Relaxed structures: Pm-3m Ti3AlN(100) on I41/amd YSi2(001)

1 cell of Ti3AlN(100) on 1 of YSi2(001), with [001] along [010]; the film is strained by −3.8% and −3.8% in the plane and +4.2% along its normal. The learned potential PET-MAD placed the film on the substrate, for up to three pairs of terminations. DFT then relaxed up to 6 Å on each side of the interface, with the rest of the substrate held and the rest of the film rigid, and the same atoms of each slab alone.

The interface (3 Al, 3 N, 8 Si, 9 Ti and 4 Y atoms), relaxed in r2SCAN+rVV10:
27
Lattice="3.9527 0 0 0 3.9527 0 0 0 38.4" pbc="T T F"
Si 1.979 3.947 6.553
Y 0.004 1.974 7.649
Si 1.98 3.949 8.84
Si 1.98 1.973 10.09
Y 0 3.951 11.281
Si 1.976 1.976 12.398
Si 0 1.976 13.65
Y 1.974 0.001 14.901
Si 3.95 1.977 16.041
Si 3.95 0 17.31
Y 1.973 1.977 18.435
Si 3.95 0 19.679
Ti 1.974 0 21.335
Ti 3.95 1.977 21.314
N 1.974 1.977 21.539
Al 3.95 0 23.618
Ti 1.974 1.977 23.614
Ti 1.974 0 25.74
Ti 3.95 1.976 25.739
N 1.973 1.977 25.77
Al 3.949 0.001 27.875
Ti 1.975 1.976 27.908
Ti 1.973 0.001 30.031
N 1.969 1.978 30.025
Ti 3.944 1.975 30.032
Al 3.949 0.002 32.094
Ti 1.971 1.978 32.111

The strained slab of Pm-3m Ti3AlN(100) alone (3 Al, 3 N and 9 Ti atoms), relaxed in r2SCAN+rVV10:
15
Lattice="3.9527 0 0 0 3.9527 0 0 0 24" pbc="T T F"
N 1.978 1.98 6.596
Ti 1.978 0.003 6.941
Ti 0.002 1.98 6.94
Al 0.002 0.003 8.901
Ti 1.978 1.98 8.908
N 1.978 1.98 11.033
Ti 1.979 0.003 11.059
Ti 0.002 1.979 11.059
Al 0.001 0.003 13.154
Ti 1.98 1.978 13.187
Ti 1.978 0.003 15.309
N 1.974 1.98 15.304
Ti 3.95 1.978 15.311
Al 0.001 0.005 17.373
Ti 1.977 1.981 17.39

The interface (3 Al, 3 N, 8 Si, 9 Ti and 4 Y atoms), relaxed in r2SCAN+rVV10:
27
Lattice="3.9527 0 0 0 3.9527 0 0 0 40.32" pbc="T T F"
Si 1.979 3.947 7.441
Y 0.004 1.974 8.537
Si 1.98 3.949 9.729
Si 1.98 1.973 10.978
Y 0 3.951 12.169
Si 1.976 1.976 13.287
Si 0 1.976 14.538
Y 1.975 0 15.748
Si 3.951 1.976 16.932
Si 3.949 3.952 18.188
Y 1.972 1.975 19.326
Si 3.949 3.951 20.543
Ti 3.949 1.975 22.2
Al 1.972 3.951 22.217
Ti 1.972 1.974 24.308
N 3.949 1.975 24.336
Ti 3.949 3.951 24.307
Al 1.972 3.951 26.45
Ti 3.949 1.974 26.459
Ti 1.972 1.974 28.6
N 3.949 1.976 28.584
Ti 3.95 3.952 28.6
Al 1.975 0.001 30.741
Ti 3.951 1.977 30.735
Ti 3.949 0 32.687
Ti 1.973 1.979 32.692
N 3.95 1.976 33.045

The strained slab of Pm-3m Ti3AlN(100) alone (3 Al, 3 N and 9 Ti atoms), relaxed in r2SCAN+rVV10:
15
Lattice="3.9527 0 0 0 3.9527 0 0 0 24" pbc="T T F"
Ti 3.947 1.972 6.59
Al 1.97 3.948 6.599
Ti 1.97 1.972 8.663
N 3.946 1.972 8.69
Ti 3.947 3.948 8.664
Ti 3.948 1.971 10.81
Al 1.971 3.948 10.807
Ti 1.97 1.97 12.949
N 3.947 1.972 12.934
Ti 3.948 3.949 12.95
Ti 3.949 1.974 15.084
Al 1.974 3.95 15.09
Ti 1.971 1.976 17.042
Ti 3.947 3.949 17.036
N 3.949 1.973 17.394
